Relaxed crystal structures

Tl2ICl (R-3m), relaxed in r2SCAN+rVV10:
{"group": "R-3m", "cell": {"a": 4.785, "c": 22.097}, "sites": [["Tl", "6c", 0, 0, 0.2614], ["Cl", "3a", 0, 0, 0], ["I", "3b", 0, 0, 0.5]]}

Tl2IF (R-3m), relaxed in r2SCAN+rVV10:
{"group": "R-3m", "cell": {"a": 4.391, "c": 21.077}, "sites": [["Tl", "6c", 0, 0, 0.2753], ["F", "3a", 0, 0, 0], ["I", "3b", 0, 0, 0.5]]}

NaInI2 (R-3m), relaxed in r2SCAN+rVV10:
{"group": "R-3m", "cell": {"a": 4.633, "c": 23.865}, "sites": [["I", "6c", 0, 0, 0.2585], ["Na", "3a", 0, 0, 0], ["In", "3b", 0, 0, 0.5]]}

Rb2BrCl (P21/m), relaxed in r2SCAN+rVV10:
{"group": "P2_1/m", "cell": {"a": 6.57, "b": 5.281, "c": 8.38, "beta": 109.57}, "sites": [["Rb", "2e", 0.2197, 0.25, 0.0612], ["Rb", "2e", 0.2374, 0.25, 0.5503], ["Br", "2e", 0.7592, 0.25, 0.1913], ["Cl", "2e", 0.7655, 0.25, 0.692]]}

RbIBr2 (R-3m), relaxed in r2SCAN+rVV10:
{"group": "R-3m", "cell": {"a": 6.276, "c": 12.719}, "sites": [["Br", "6c", 0, 0, 0.287], ["Rb", "3a", 0, 0, 0], ["I", "3b", 0, 0, 0.5]]}

NaN3 (R-3m), relaxed in r2SCAN+rVV10:
{"group": "R-3m", "cell": {"a": 3.563, "c": 15.25}, "sites": [["N", "6c", 0, 0, 0.4231], ["Na", "3a", 0, 0, 0], ["N", "3b", 0, 0, 0.5]]}

RbIBr2 (I4/mcm), relaxed in r2SCAN+rVV10:
{"group": "I4/mcm", "cell": {"a": 8.674, "c": 8.367}, "sites": [["Rb", "4a", 0, 0, 0.25], ["I", "4d", 0, 0.5, 0], ["Br", "8h", 0.2221, 0.7221, 0]]}
